Relaxed structures from a DFT study of one impact of a neutral 25 eV Ar atom on bare Si0.5Ge0.5(100), with buckled dimers (p(2×2)); incident along the normal, aimed at a point 0.1 Å from the highest Si atom, on a line that passes 0.10 Å from Si 0.9 Å below the top and 1.97 Å from Ge 3.1 Å below the top

They can include metastable forms, forms that only their symmetry keeps from distorting, and reference structures, such as a clean host or a free molecule. Many lattices were held, and may come from another functional. Learned potentials proposed many of the starting structures, and made any amorphous part.

A slab after an impact (56 Ge, 32 H and 56 Si atoms, net moment 0.1 μB), relaxed in r2SCAN with the first 64 atoms held:
144
Lattice="11.0667 11.0667 0 -11.0667 11.0667 0 0 0 23.5" pbc="T T F"
H -0.809 1.954 2.036
H 0.807 3.582 2.037
H -3.584 4.721 2.046
H 1.93 4.685 2.029
H -1.934 6.326 2.044
H 3.584 6.371 2
H -6.343 7.488 2.036
H -0.83 7.505 2.044
H 4.724 7.489 2.036
H -4.725 9.119 2.042
H 0.831 9.102 2.049
H 6.342 9.119 2.042
H -9.139 10.234 2.016
H -3.599 10.225 2.018
H 1.928 10.234 2.016
H 7.467 10.225 2.018
H -7.469 11.909 2.015
H -1.946 11.907 2.006
H 3.598 11.909 2.015
H 9.121 11.907 2.006
H -6.363 12.983 2.021
H -0.809 13.021 2.036
H 4.704 12.983 2.021
H 0.807 14.649 2.037
H -4.695 14.666 2.016
H 6.372 14.666 2.016
H -3.584 15.788 2.046
H 1.93 15.752 2.029
H -1.934 17.393 2.044
H 3.584 17.437 2
H -0.83 18.571 2.044
H 0.831 20.168 2.049
Si 0 2.767 2.959
Si -2.767 5.533 2.959
Ge 2.767 5.533 2.959
Si -5.533 8.3 2.959
Si 0 8.3 2.959
Si 5.533 8.3 2.959
Ge -8.3 11.067 2.959
Ge -2.767 11.067 2.959
Ge 2.767 11.067 2.959
Ge 8.3 11.067 2.959
Ge -5.533 13.833 2.959
Si 0 13.833 2.959
Ge 5.533 13.833 2.959
Si -2.767 16.6 2.959
Ge 2.767 16.6 2.959
Si 0 19.367 2.959
Si 1.383 1.383 4.343
Ge -1.383 4.15 4.343
Si 4.15 4.15 4.343
Si -4.15 6.917 4.343
Si 1.383 6.917 4.343
Si 6.917 6.917 4.343
Ge -6.917 9.683 4.343
Ge -1.383 9.683 4.343
Ge 4.15 9.683 4.343
Ge 9.683 9.683 4.343
Ge -4.15 12.45 4.343
Si 1.383 12.45 4.343
Ge 6.917 12.45 4.343
Ge -1.383 15.217 4.343
Si 4.15 15.217 4.343
Si 1.383 17.983 4.343
Si -0.459 17.14 5.588
Ge -0.014 0.064 5.73
Si 2.728 2.824 5.679
Si 0.034 5.514 5.711
Ge 2.808 8.213 5.72
Si -2.833 8.311 5.682
Si 5.731 10.88 5.679
Si -5.524 11.066 5.716
Si 2.782 13.76 5.668
Ge -5.457 16.55 5.716
Ge -2.473 19.054 5.684
Ge 0.018 11.064 5.779
Ge -2.7 13.801 5.811
Ge 8.328 13.803 5.8
Ge 5.519 16.574 5.753
Ge 2.738 19.35 5.758
Ge 4.182 12.222 6.871
Ge -1.535 6.812 6.967
Si 1.337 9.504 7.009
Si -9.669 9.775 7.025
Ge -6.869 12.555 7.011
Si 1.382 4.16 7.138
Si 6.853 15.115 7.101
Si -3.919 15.345 7.119
Si -1.323 1.42 7.218
Ge 4.242 6.871 7.187
Ge 7.134 9.499 7.197
Ge -4.221 9.635 7.157
Si -1.375 12.373 7.245
Ge 4.06 17.902 7.243
Si 1.732 14.53 7.712
Si -0.229 17.303 7.912
Si 2.843 10.748 8.25
Si -8.296 11.151 8.31
Si -2.9 5.45 8.437
Ge -0.114 8.182 8.399
Ge 5.353 13.746 8.426
Ge -5.373 13.945 8.422
Si -2.471 16.67 8.509
Si 0.062 2.785 8.553
Ge 2.794 5.503 8.602
Si -5.572 8.24 8.628
Si 5.678 8.185 8.609
Ge -2.771 10.999 8.631
Ge 0.106 19.6 8.593
Ge 8.408 11.085 8.658
Ge 2.421 16.672 8.71
Si -0.205 13.735 8.783
Si 2.09 12.724 9.222
Si -7.189 9.575 9.755
Si 4.245 9.686 9.766
Si -9.581 12.404 9.8
Ge -1.365 4.279 9.858
Si -3.924 7.077 9.92
Si -1.197 9.682 9.877
Si -3.89 17.961 9.898
Ge 1.587 7.132 10.014
Ge -4.218 12.458 10.008
Ge -6.894 15.108 10.028
Ge 4.171 15.323 9.982
Ge 7.066 12.664 10.07
Ge -1.868 14.98 10.053
Ge 1.966 18.975 10.113
Si -1.443 20.641 10.099
Si 4.934 11.793 10.431
Si 0.873 10.671 10.534
Si -6.45 11.67 10.511
Si -4.684 5.032 10.63
Si -0.563 6.421 10.55
Si -4.771 15.916 10.687
Si -10.444 10.446 10.792
Si 0.761 12.931 11.208
Ge 2.5 9.016 11.417
Ge 3.262 13.385 11.352
Ge -3.076 3.428 11.544
Ge -2.191 8.023 11.461
Ge -7.963 13.311 11.454
Ge 7.974 8.509 11.551
Ge -3.397 14.174 11.801
Ge -8.657 9.347 12.07
